Relaxed point defects in TiZr3Sn4O12 (P1)

Each is one defect in a periodic cell, named by the atoms that it adds and removes. Nearby atoms may have rearranged, and its site needn't be the most stable one. Unless it was free, the lattice is the bulk crystal's, which may come from another functional.

N in place of one O atom (NO47Sn16Ti4Zr12, charge +1), loosely relaxed in r2SCAN+rVV10:
80
Lattice="-0.7389 -0.0276 10.6545 9.7025 0.0923 5.4294 -0.2465 10.2922 5.3434" pbc="T T T"
O 0.687 1.687 1.747
N 3.105 1.944 3.123
Zr 1.161 2.346 3.943
O 0.011 0.783 4.492
O 0.054 6.004 4.532
O 1.937 3.889 5.084
O 2.354 6.394 5.433
O 2.293 1.204 5.495
O 7.496 1.294 5.756
Ti 0.967 10.234 6.148
Ti 0.816 0.024 6.217
Ti 0.886 5.248 6.267
Sn 3.271 2.782 6.574
Sn 3.337 7.901 6.588
Sn 5.914 0.195 6.822
Sn 5.941 5.315 6.85
Zr 8.326 2.779 7.047
O -0.032 1.481 7.133
O 0.015 6.648 7.183
O 1.886 9.378 7.599
O 1.767 4.173 7.67
O 2.542 1.641 8.17
O 6.815 3.897 8.165
O 2.551 6.796 8.19
O 7.277 1.309 8.352
O 7.251 6.469 8.376
O 9.176 3.477 8.841
Zr 0.781 2.289 8.962
Zr 0.855 7.514 9.071
Sn 3.204 10.278 9.241
Sn 3.072 5.028 9.255
Sn 5.764 2.455 9.482
Sn 5.746 7.634 9.528
Zr 8.063 4.983 9.705
O -0.363 0.826 9.81
O -0.341 6.042 9.85
O 1.629 8.993 10.331
O 1.556 3.752 10.369
O 1.982 1.114 10.638
O 1.97 6.362 10.732
O 6.638 3.836 10.858
O 6.696 9 10.874
O 7.032 1.283 11.033
O 7.056 6.421 11.063
O 9.081 4.202 11.491
Ti 0.445 5.384 11.549
O 9.128 9.351 11.506
Sn 2.924 7.929 11.888
Sn 1.909 2.611 11.981
Sn 5.474 0.195 12.153
Sn 5.557 5.294 12.161
Zr 7.874 2.742 12.367
Zr 7.918 7.871 12.397
O -0.392 6.683 12.519
O 1.29 4.321 12.971
O 1.46 9.313 12.96
O 6.399 3.882 13.504
O 2.16 6.801 13.509
O 6.451 9.036 13.52
O 6.851 1.297 13.672
O 6.874 6.439 13.683
O 8.81 3.519 14.124
O 8.863 8.667 14.121
Zr 0.463 7.465 14.413
Sn 2.832 10.167 14.516
Sn 2.691 5.023 14.567
Sn 5.377 7.604 14.849
Sn 5.345 2.454 14.867
Zr 7.673 4.968 15.024
Zr 7.73 10.102 15.045
O 1.255 8.962 15.655
O 6.297 3.834 16.212
O 6.272 8.998 16.207
O 6.69 6.435 16.373
O 8.708 4.242 16.815
O 8.741 9.31 16.819
Zr 7.507 7.904 17.725
O 6.055 9.049 18.841
O 8.468 8.652 19.482
Zr 7.359 10.129 20.345

N in place of one O atom (NO47Sn16Ti4Zr12, charge +3, atomic moments summing to 1.5 μB), loosely relaxed in r2SCAN+rVV10:
80
Lattice="-0.7389 -0.0276 10.6545 9.7025 0.0923 5.4294 -0.2465 10.2922 5.3434" pbc="T T T"
O 0.352 1.508 1.842
N 2.834 0.866 2.794
Zr 1.136 2.346 3.733
O 0.006 0.881 4.564
O -0.004 6.078 4.608
O 1.924 3.84 4.991
O 2.349 1.306 5.437
O 2.365 6.346 5.445
O 7.338 1.287 5.715
Ti 0.791 0.087 6.253
Ti 0.823 5.259 6.259
Sn 3.405 7.84 6.486
Sn 3.228 2.888 6.596
Sn 5.935 0.16 6.865
Sn 5.916 5.312 6.857
Zr 8.253 2.75 7.044
O -0.064 1.458 7.183
O -0.01 6.593 7.276
O 2.165 10.132 7.463
O 1.775 4.224 7.642
O 2.476 1.662 8.113
O 6.783 3.903 8.18
O 2.48 7.022 8.193
O 7.19 1.304 8.351
O 7.235 6.473 8.387
O 9.171 3.496 8.832
Zr 0.816 2.446 9.008
Sn 3.08 5.18 9.238
Zr 0.783 7.488 9.208
Sn 5.718 2.476 9.519
Sn 5.766 7.612 9.531
Zr 8.035 4.985 9.715
O -0.493 0.962 9.79
Sn 3.445 10.235 9.948
O -0.359 6.015 9.969
O 1.646 3.894 10.316
O 1.739 9.052 10.307
O 1.854 1.291 10.595
O 1.951 6.39 10.796
O 6.623 3.85 10.874
O 6.686 8.992 10.876
O 7.019 1.279 11.03
O 7.029 6.431 11.062
Ti 0.303 0.181 11.292
O 9.131 9.336 11.418
O 9.071 4.184 11.47
Ti 0.483 5.217 11.626
Sn 2.824 2.77 11.78
Sn 2.915 7.824 12.026
Sn 5.484 0.146 12.109
Sn 5.538 5.298 12.18
Zr 7.858 2.743 12.375
Zr 7.957 7.873 12.378
O -0.417 6.535 12.59
O 1.411 3.91 12.967
O 1.474 9.275 12.984
O 6.369 3.884 13.52
O 2.051 6.633 13.51
O 6.498 9.032 13.512
O 6.763 1.306 13.671
O 6.885 6.457 13.705
O 8.806 3.58 14.082
O 8.95 8.756 14.064
Zr 0.44 7.485 14.456
Sn 2.699 4.984 14.621
Sn 2.757 10.226 14.556
Sn 5.319 2.475 14.837
Sn 5.41 7.601 14.853
Zr 7.658 4.966 15.042
Zr 7.766 10.132 15.038
O 1.24 8.962 15.774
O 6.254 3.82 16.195
O 6.37 8.974 16.184
O 6.663 6.407 16.394
O 8.73 4.141 16.8
O 8.85 9.253 16.762
Zr 7.561 7.858 17.714
O 6.072 9.019 18.823
O 8.502 8.703 19.422
Zr 7.287 10.099 20.305

N in place of one O atom (NO47Sn16Ti4Zr12, atomic moments summing to 0.8 μB), loosely relaxed in r2SCAN+rVV10:
80
Lattice="-0.7389 -0.0276 10.6545 9.7025 0.0923 5.4294 -0.2465 10.2922 5.3434" pbc="T T T"
Ti 1.182 0.091 0.932
O 0.315 1.466 1.879
O 2.861 1.659 2.815
Zr 1.173 2.333 3.753
O -0.053 0.882 4.543
O 0.034 6.037 4.55
O 1.964 3.898 4.961
N 2.287 1.204 5.401
O 2.342 6.406 5.435
O 7.363 1.294 5.733
Ti 0.836 0.116 6.229
Ti 0.863 5.275 6.228
Sn 3.055 2.741 6.54
Sn 3.268 7.95 6.608
Sn 5.932 5.298 6.846
Sn 5.864 0.183 6.852
Zr 8.269 2.748 7.06
O -0.049 1.47 7.223
O -0.005 6.608 7.203
O 1.805 4.153 7.574
O 1.827 9.321 7.65
O 6.783 3.895 8.176
O 2.512 6.768 8.195
O 2.517 1.699 8.269
O 7.204 1.307 8.373
O 7.235 6.455 8.372
O 9.183 3.54 8.801
Zr 0.754 2.325 9.109
Zr 0.835 7.491 9.107
Sn 3.068 5.036 9.262
Sn 3.136 10.25 9.332
Sn 5.72 2.457 9.521
Sn 5.757 7.624 9.522
Zr 8.048 4.981 9.702
O -0.421 0.865 9.892
O -0.351 6.028 9.888
O 1.551 3.846 10.304
O 1.619 8.947 10.355
O 1.9 1.201 10.752
O 1.979 6.352 10.771
O 6.636 3.842 10.864
O 6.675 9.003 10.88
O 7.002 1.274 11.069
O 7.065 6.433 11.059
O 9.09 4.182 11.468
O 9.139 9.321 11.481
Ti 0.503 5.238 11.582
Sn 2.85 2.77 11.874
Sn 2.906 7.936 11.903
Sn 5.477 0.148 12.166
Sn 5.55 5.302 12.17
Zr 7.893 2.736 12.378
Zr 7.93 7.893 12.386
O -0.368 6.601 12.539
O 1.427 4.17 12.921
O 1.481 9.335 12.98
O 6.397 3.882 13.509
O 2.152 6.8 13.519
O 6.45 9.043 13.512
O 6.82 1.309 13.711
O 6.879 6.453 13.706
O 8.806 3.542 14.117
O 8.86 8.676 14.119
Zr 0.471 7.497 14.429
Sn 2.706 5.058 14.554
Sn 2.77 10.183 14.6
Sn 5.383 7.609 14.845
Sn 5.346 2.45 14.851
Zr 7.676 4.978 15.036
Zr 7.742 10.111 15.054
O 1.26 8.987 15.677
O 6.268 3.823 16.191
O 6.298 8.977 16.2
O 6.671 6.412 16.397
O 8.712 4.164 16.8
O 8.757 9.296 16.794
Zr 7.574 7.887 17.708
O 6.089 9.029 18.845
O 8.49 8.669 19.457
Zr 7.361 10.107 20.376

N in place of one O atom (NO47Sn16Ti4Zr12, charge +2, atomic moments summing to 0.8 μB), loosely relaxed in r2SCAN+rVV10:
80
Lattice="-0.7389 -0.0276 10.6545 9.7025 0.0923 5.4294 -0.2465 10.2922 5.3434" pbc="T T T"
O 0.303 1.505 1.836
N 2.81 1.118 2.754
Zr 1.125 2.338 3.739
O -0.014 0.891 4.567
O 0.013 6.066 4.598
O 1.922 3.823 4.993
O 2.345 1.27 5.447
O 2.375 6.328 5.453
O 7.337 1.279 5.716
Ti 0.812 0.083 6.235
Ti 0.832 5.251 6.261
Sn 3.422 7.824 6.499
Sn 3.242 2.867 6.58
Sn 5.882 0.157 6.874
Sn 5.914 5.314 6.859
Zr 8.233 2.736 7.046
O -0.049 1.459 7.181
O -0.003 6.596 7.264
O 2.164 10.248 7.489
O 1.775 4.229 7.646
O 2.5 1.679 8.129
O 6.763 3.901 8.187
O 2.485 7.023 8.204
O 7.193 1.309 8.373
O 7.264 6.463 8.379
O 9.165 3.512 8.813
Zr 0.813 2.418 9.01
Sn 3.075 5.156 9.25
Zr 0.777 7.478 9.203
Sn 5.717 2.467 9.522
Sn 5.762 7.599 9.524
Zr 8.043 4.982 9.711
O -0.483 0.946 9.801
Sn 3.42 10.245 9.753
O -0.359 5.998 9.951
O 1.635 3.867 10.333
O 1.699 9.054 10.295
O 1.854 1.27 10.581
O 1.948 6.379 10.797
O 6.631 3.839 10.872
O 6.675 8.981 10.875
O 7.016 1.27 11.041
O 7.049 6.421 11.067
Ti 0.319 0.165 11.331
O 9.129 9.329 11.425
O 9.076 4.177 11.47
Ti 0.475 5.205 11.619
Sn 2.761 2.711 11.85
Sn 2.908 7.866 11.985
Sn 5.49 0.139 12.126
Sn 5.55 5.289 12.174
Zr 7.87 2.732 12.375
Zr 7.95 7.876 12.377
O -0.387 6.545 12.584
O 1.396 3.983 12.973
O 1.467 9.292 12.991
O 6.379 3.875 13.515
O 2.102 6.698 13.54
O 6.509 9.024 13.519
O 6.779 1.297 13.674
O 6.899 6.445 13.702
O 8.809 3.567 14.087
O 8.955 8.756 14.064
Zr 0.456 7.49 14.466
Sn 2.7 4.988 14.61
Sn 2.767 10.23 14.559
Sn 5.316 2.46 14.84
Sn 5.42 7.593 14.849
Zr 7.653 4.952 15.04
Zr 7.757 10.124 15.038
O 1.239 8.942 15.813
O 6.239 3.821 16.194
O 6.36 8.971 16.19
O 6.677 6.406 16.391
O 8.711 4.142 16.8
O 8.843 9.253 16.762
Zr 7.573 7.858 17.717
O 6.085 9.01 18.824
O 8.509 8.697 19.431
Zr 7.292 10.095 20.324

N in place of one O atom (NO95Sn32Ti8Zr24, charge -1), loosely relaxed in r2SCAN+rVV10:
160
Lattice="9.3331 0.0785 10.7567 9.949 -10.1998 0.0861 10.1949 10.4122 0.1183" pbc="T T T"
O 2.653 1.241 0.085
O 7.245 -6.43 0.187
O 12.666 -3.804 0.201
O 7.3 -1.278 0.192
O 12.708 1.345 0.23
O 7.354 3.876 0.201
O 12.777 6.505 0.221
O 17.371 -1.168 0.293
O 7.681 -3.842 0.389
O 7.738 1.312 0.398
O 7.793 6.465 0.401
O 17.819 1.418 0.503
O 9.694 -6.092 0.804
O 9.748 -0.942 0.81
O 9.807 4.211 0.817
O 9.876 9.366 0.821
Ti 1.186 0.104 0.931
Ti 11.19 -4.939 1.012
Ti 11.245 0.213 1.026
Ti 11.31 5.365 1.027
Sn 13.539 -7.396 1.313
Sn 3.505 -2.343 1.263
Sn 13.589 -2.248 1.348
Sn 13.644 2.902 1.355
Sn 6.167 -4.971 1.496
Sn 6.216 0.185 1.501
Sn 16.229 -4.86 1.598
Sn 16.303 0.304 1.613
Zr 8.556 -2.387 1.711
Zr 8.614 2.768 1.718
Zr 18.628 -2.276 1.808
Zr 18.703 2.87 1.837
O 10.26 -8.727 1.959
O 10.327 -3.559 1.964
O 10.378 1.588 1.978
O 10.439 6.736 1.97
O 12.119 -5.991 2.356
O 12.15 -0.853 2.395
O 12.204 4.287 2.393
O 12.253 9.439 2.405
O 7.082 -1.227 2.83
O 7.141 3.924 2.841
O 12.787 -8.542 2.888
O 17.152 -1.127 2.934
O 17.223 4.032 2.944
O 7.51 -3.818 3.028
O 12.84 -3.38 2.975
O 7.561 1.336 3.039
O 12.901 1.767 2.985
O 12.956 6.903 2.982
O 17.577 -3.717 3.125
O 17.632 1.436 3.141
O 9.475 -1.589 3.457
O 19.547 -1.494 3.546
O 9.533 3.556 3.467
O 19.616 3.655 3.582
Zr 11.126 -7.858 3.867
Zr 11.148 -2.683 3.869
Zr 11.206 2.462 3.873
Zr 11.273 7.619 3.88
Sn 13.39 -5.13 4.019
Sn 13.445 0.018 4.024
Sn 13.502 5.165 4.035
Sn 23.529 0.181 4.197
Sn 6.067 2.495 4.178
Sn 16.077 -2.557 4.266
Sn 16.15 2.594 4.282
Sn 16.199 7.754 4.284
Zr 8.345 -0.145 4.366
Zr 18.361 -5.189 4.462
Zr 18.426 -0.057 4.489
Zr 18.497 5.108 4.476
O 9.973 -4.151 4.641
O 10.034 0.985 4.649
O 10.104 6.134 4.654
O 20.068 1.113 4.752
O 11.876 -6.282 5.054
O 11.943 -1.177 5.096
O 12.005 3.954 5.101
O 22.01 -1.137 5.215
O 12.293 -3.794 5.534
O 6.93 -1.291 5.52
O 12.348 1.333 5.538
O 16.938 -6.333 5.614
O 16.964 -1.18 5.623
N 22.439 1.429 5.619
O 17.07 3.967 5.628
O 12.423 6.463 5.55
O 7.365 1.3 5.723
O 17.386 -3.742 5.812
O 17.42 1.403 5.834
O 17.504 6.557 5.835
O 9.38 -0.954 6.133
O 9.443 4.196 6.141
O 19.438 -0.871 6.211
Ti 10.83 -4.963 6.334
Ti 10.875 0.196 6.347
O 19.515 4.314 6.251
Ti 21.006 0.367 6.412
Ti 10.943 5.353 6.353
Sn 13.169 -7.465 6.647
Sn 13.221 -2.256 6.678
Sn 13.282 2.886 6.677
Sn 23.279 -2.14 6.771
Sn 15.802 -10.03 6.921
Sn 15.868 -4.863 6.93
Sn 15.912 0.279 6.936
Sn 15.994 5.43 6.935
Zr 18.196 -7.442 7.131
Zr 18.279 -2.269 7.122
Zr 18.336 2.852 7.149
Zr 18.391 8.005 7.156
O 9.963 -3.572 7.29
O 10.014 1.576 7.296
O 20.033 -3.476 7.392
O 20.089 1.696 7.42
O 11.778 -0.871 7.714
O 11.847 4.275 7.715
O 21.863 -0.769 7.838
O 21.905 4.385 7.819
O 16.729 -6.285 8.252
O 12.477 -3.401 8.299
O 16.79 -1.13 8.259
O 12.535 1.747 8.295
O 16.851 4.017 8.267
O 16.916 9.171 8.277
O 17.153 -8.879 8.449
O 22.543 -3.302 8.395
O 17.214 -3.727 8.46
O 17.273 1.428 8.471
O 22.628 1.876 8.461
O 17.334 6.581 8.474
O 19.12 -6.657 8.878
O 19.182 -1.502 8.887
O 19.236 3.652 8.902
O 19.305 8.8 8.905
Zr 10.783 -2.708 9.194
Zr 10.843 2.443 9.193
Zr 20.859 -2.588 9.289
Zr 20.91 2.552 9.305
Sn 13.076 0.002 9.352
Sn 23.146 0.096 9.445
Sn 13.137 5.155 9.35
Sn 23.205 5.247 9.442
Sn 15.722 -2.57 9.588
Sn 15.776 2.585 9.597
Sn 15.836 7.743 9.608
Sn 25.85 2.693 9.706
Zr 17.998 -5.203 9.788
Zr 18.054 -0.055 9.796
Zr 18.112 5.099 9.804
Zr 28.132 0.054 9.902
O 9.671 0.974 9.975
O 19.686 -4.071 10.067
O 19.74 1.076 10.087
O 19.801 6.228 10.082
O 11.578 -1.202 10.421
O 21.584 -6.249 10.503
O 21.645 -1.099 10.54
O 21.707 4.06 10.533
